Relaxed crystal structures

Y3O4Cl (Cmcm), relaxed in HSE06:
{"group": "Cmcm", "cell": {"a": 4.024, "b": 11.597, "c": 11.58}, "sites": [["Y", "4c", 0, 0.3768, 0.25], ["Y", "8f", 0, 0.3194, 0.6016], ["O", "4c", 0, 0.5617, 0.25], ["O", "4c", 0, 0.803, 0.25], ["O", "8f", 0, 0.2674, 0.0886], ["Cl", "4a", 0, 0, 0]]}

Y2HfO5 (Cc), relaxed in HSE06:
{"group": "Cc", "cell": {"a": 6.38, "b": 11.126, "c": 6.443, "beta": 108.4}, "sites": [["Hf", "4a", 0.985, 0.1021, 0.985], ["Y", "4a", 0.026, 0.4197, 0.0256], ["Y", "4a", -0.0106, 0.7312, 0.0205], ["O", "4a", 0.1395, 0.4203, 0.3858], ["O", "4a", 0.1188, 0.7431, 0.3858], ["O", "4a", 0.934, 0.0625, 0.6538], ["O", "4a", 0.8179, 0.4307, 0.6311], ["O", "4a", 0.8921, 0.7627, 0.6486]]}

LaLuY2O6 (R3), relaxed in HSE06:
{"group": "R3", "cell": {"a": 5.85, "c": 15.067}, "sites": [["La", "3a", 0, 0, 0.365], ["Y", "3a", 0, 0, 0.1414], ["Lu", "3a", 0, 0, 0.6379], ["Y", "3a", 0, 0, 0.8537], ["O", "9b", 0.2948, -0.0147, 0.2413], ["O", "9b", 0.7035, -0.0313, 0.7434]]}

LuY2O4F (R-3m), relaxed in HSE06:
{"group": "R-3m", "cell": {"a": 3.728, "c": 27.359}, "sites": [["Lu", "3a", 0, 0, 0], ["Y", "6c", 0, 0, 0.224], ["O", "6c", 0, 0, 0.1026], ["O", "6c", 0, 0, 0.3012], ["F", "3b", 0, 0, 0.5]]}

LuY2O4I (P4/mmm), relaxed in HSE06:
{"group": "P4/mmm", "cell": {"a": 3.917, "c": 9.283}, "sites": [["Lu", "1a", 0, 0, 0], ["Y", "2h", 0.5, 0.5, 0.2403], ["O", "4i", 0, 0.5, 0.1447], ["I", "1b", 0, 0, 0.5]]}
